Relaxed crystal structures

La3IrC4 (C2/m), relaxed in r2SCAN+rVV10:
{"group": "C2/m", "cell": {"a": 16.819, "b": 3.867, "c": 4.437, "beta": 98.99}, "sites": [["La", "2a", 0, 0, 0], ["La", "4i", 0.175, 0, 0.714], ["Ir", "2d", 0, 0.5, 0.5], ["C", "4i", 0.33, 0, 0.7773], ["C", "4i", 0.3992, 0, 0.6696]]}

Ac3IrC4 (C2/m), relaxed in r2SCAN+rVV10:
{"group": "C2/m", "cell": {"a": 17.165, "b": 3.999, "c": 4.641, "beta": 99.23}, "sites": [["Ac", "2a", 0, 0, 0], ["Ac", "4i", 0.1753, 0, 0.7096], ["Ir", "2d", 0, 0.5, 0.5], ["C", "4i", 0.3355, 0, 0.7789], ["C", "4i", 0.402, 0, 0.6667]]}

La3RhC4 (C2/m), relaxed in r2SCAN+rVV10:
{"group": "C2/m", "cell": {"a": 17.012, "b": 3.838, "c": 4.365, "beta": 98.38}, "sites": [["La", "2a", 0, 0, 0], ["La", "4i", 0.1759, 0, 0.719], ["Rh", "2d", 0, 0.5, 0.5], ["C", "4i", 0.3289, 0, 0.7745], ["C", "4i", 0.3982, 0, 0.6708]]}

Yb3IrC4 (C2/m), relaxed in r2SCAN+rVV10:
{"group": "C2/m", "cell": {"a": 16.515, "b": 3.643, "c": 4.046, "beta": 98.06}, "sites": [["Yb", "2a", 0, 0, 0], ["Yb", "4i", 0.1756, 0, 0.7162], ["Ir", "2d", 0, 0.5, 0.5], ["C", "4i", 0.3205, 0, 0.7614], ["C", "4i", 0.3951, 0, 0.6834]]}

Ca3IrC4 (C2/m), no spin, relaxed in r2SCAN+rVV10:
{"group": "C2/m", "cell": {"a": 16.738, "b": 3.74, "c": 4.132, "beta": 97.52}, "sites": [["Ca", "2a", 0, 0, 0], ["Ca", "4i", 0.1749, 0, 0.7203], ["Ir", "2d", 0, 0.5, 0.5], ["C", "4i", 0.3248, 0, 0.765], ["C", "4i", 0.3962, 0, 0.6779]]}

Eu3IrC4 (C2/m), relaxed in r2SCAN+rVV10:
{"group": "C2/m", "cell": {"a": 16.752, "b": 3.814, "c": 4.355, "beta": 98.57}, "sites": [["Eu", "2a", 0, 0, 0], ["Eu", "4i", 0.1734, 0, 0.7169], ["Ir", "2d", 0, 0.5, 0.5], ["C", "4i", 0.3282, 0, 0.7702], ["C", "4i", 0.3981, 0, 0.6745]]}

La3CoC4 (C2/m), relaxed in r2SCAN+rVV10:
{"group": "C2/m", "cell": {"a": 16.488, "b": 3.812, "c": 4.327, "beta": 98.34}, "sites": [["La", "2a", 0, 0, 0], ["La", "4i", 0.1751, 0, 0.719], ["Co", "2d", 0, 0.5, 0.5], ["C", "4i", 0.3345, 0, 0.7738], ["C", "4i", 0.4048, 0, 0.6552]]}

La3RhC4 (Immm), relaxed in r2SCAN+rVV10:
{"group": "Immm", "cell": {"a": 4.139, "b": 4.57, "c": 13.645}, "sites": [["La", "2a", 0, 0, 0], ["La", "4j", 0.5, 0, 0.3156], ["Rh", "2c", 0.5, 0.5, 0], ["C", "8l", 0, 0.3482, 0.3798]]}

Y3RhC4 (Immm), relaxed in r2SCAN+rVV10:
{"group": "Immm", "cell": {"a": 3.707, "b": 4.606, "c": 12.964}, "sites": [["Y", "2a", 0, 0, 0], ["Y", "4j", 0.5, 0, 0.3138], ["Rh", "2c", 0.5, 0.5, 0], ["C", "8l", 0, 0.3431, 0.3748]]}

Y3RhC4 (C2/m), relaxed in r2SCAN+rVV10:
{"group": "C2/m", "cell": {"a": 16.544, "b": 3.577, "c": 4.13, "beta": 99.78}, "sites": [["Y", "2a", 0, 0, 0], ["Y", "4i", 0.178, 0, 0.7101], ["Rh", "2d", 0, 0.5, 0.5], ["C", "4i", 0.3237, 0, 0.7812], ["C", "4i", 0.3969, 0, 0.6838]]}

La3RhC4 (C2/m), relaxed in r2SCAN:
{"group": "C2/m", "cell": {"a": 17.053, "b": 3.858, "c": 4.386, "beta": 98.29}, "sites": [["La", "2a", 0, 0, 0], ["La", "4i", 0.1761, 0, 0.7178], ["Rh", "2d", 0, 0.5, 0.5], ["C", "4i", 0.3291, 0, 0.7728], ["C", "4i", 0.3982, 0, 0.6698]]}
